Relaxed structures: CdS0.75Te0.25/In0.6875Ga0.3125As on InP(110)

Each layer is strained to the substrate's lattice, and an alloy is one quasirandom cell.

A superlattice of the two layers (As32Cd32Ga10In22S24Te8), relaxed in r2SCAN:
128
Lattice="8.3226 0 0 0 11.77 0 0 0 34.4397" pbc="T T T"
Cd 4.152 5.92 0.995
S 2.084 10.089 0.989
S 6.243 10.085 0.983
Cd 0.01 11.612 0.963
Cd 4.158 11.573 1.023
S 6.242 4.381 1.119
Cd 0.011 5.878 1.072
S 2.083 4.36 1.156
Cd 6.252 2.608 2.964
S 0.04 1.218 3.12
S 4.121 1.253 3.105
Cd 2.068 2.76 3.168
S 0.026 7.301 3.183
S 4.14 7.287 3.17
Cd 6.248 8.704 3.2
Cd 2.078 8.76 3.196
Cd 0.135 5.822 5.199
Cd 4.027 5.774 5.195
Cd 4.177 11.618 5.189
S 2.057 4.179 5.288
Te 6.266 4.156 5.263
S 2.043 10.245 5.265
S 6.287 10.222 5.262
Cd 8.315 0.002 5.361
Cd 6.235 9.036 7.52
Cd 2.093 9.06 7.51
S 0.044 1.274 7.589
Te 4.132 1.257 7.577
Cd 1.956 2.982 7.551
Te 0.016 7.239 7.57
Te 4.15 7.22 7.564
Cd 6.386 2.852 7.709
Cd 0.015 11.666 9.749
S 2.058 4.213 9.8
S 6.26 4.237 9.815
S 2.041 10.159 9.793
S 6.282 10.163 9.815
Cd 0.009 5.708 9.892
Cd 4.147 5.676 9.89
Cd 4.151 11.513 9.894
Cd 6.254 2.608 11.747
S 0.033 1.233 11.907
S 4.121 1.276 11.883
Cd 2.056 2.752 11.887
S 0.018 7.263 11.879
S 4.141 7.251 11.903
Cd 2.069 8.733 11.887
Cd 6.252 8.697 11.927
Cd 0.137 5.802 13.911
Cd 4.17 11.569 13.923
S 2.054 4.171 14.004
Te 6.263 4.16 14.03
Cd 4.019 5.761 13.957
S 2.039 10.213 13.972
S 6.28 10.193 14.014
Cd 8.312 11.726 14.126
Te 0.013 7.324 16.233
Te 4.132 1.307 16.274
Cd 1.929 3.039 16.311
Te 4.143 7.288 16.288
Cd 6.225 9.131 16.346
Cd 2.094 9.164 16.285
S 0.041 1.26 16.379
Cd 6.408 2.883 16.499
As 2.044 4.41 18.538
As 6.268 4.384 18.589
As 2.061 10.35 18.577
In 8.309 0.091 18.7
In 4.167 5.89 18.737
In 8.304 5.954 18.678
As 6.25 10.275 18.7
In 4.167 0.018 18.76
As 8.222 7.536 20.727
As 4.158 1.579 20.812
In 2.061 3.092 20.787
In 6.254 3.096 20.839
As 4.255 7.491 20.841
In 2.073 8.953 20.769
Ga 6.249 8.951 20.783
As 8.318 1.504 20.923
In 4.176 0.034 22.901
Ga 8.306 0.025 22.903
As 2.183 4.691 22.869
As 6.137 4.671 22.918
Ga 4.175 6.133 22.9
In 8.309 6.104 22.895
As 6.331 10.309 22.886
As 1.987 10.383 22.972
As 8.311 1.494 24.879
In 2.073 3.086 24.947
As 4.159 7.588 24.901
As 4.165 1.555 24.999
In 6.245 3.075 24.969
As 0.002 7.636 25
Ga 2.077 8.963 24.975
Ga 6.244 8.954 24.977
As 2.088 10.301 27.03
In 4.18 0.051 27.108
In 8.302 0.06 27.096
As 2.071 4.542 27.126
As 6.254 4.515 27.13
In 4.178 6.089 27.094
In 8.309 6.087 27.099
As 6.232 10.223 27.125
As 4.156 1.526 29.249
As 8.232 7.556 29.237
As 0.004 1.465 29.341
In 2.075 3.077 29.299
In 6.247 3.061 29.301
As 4.255 7.504 29.323
In 2.086 8.973 29.291
Ga 6.244 8.951 29.272
In 4.183 0.074 31.405
Ga 8.306 0.066 31.374
As 2.185 4.682 31.384
As 6.143 4.655 31.385
Ga 4.182 6.127 31.358
In 8.311 6.107 31.384
As 6.335 10.336 31.355
As 1.989 10.417 31.486
As 8.313 1.477 33.374
In 2.085 3.027 33.419
In 6.24 3.038 33.415
As 4.164 7.537 33.369
Ga 2.069 8.88 33.408
Ga 6.257 8.882 33.377
As 4.171 1.523 33.546
As 0.001 7.563 33.53
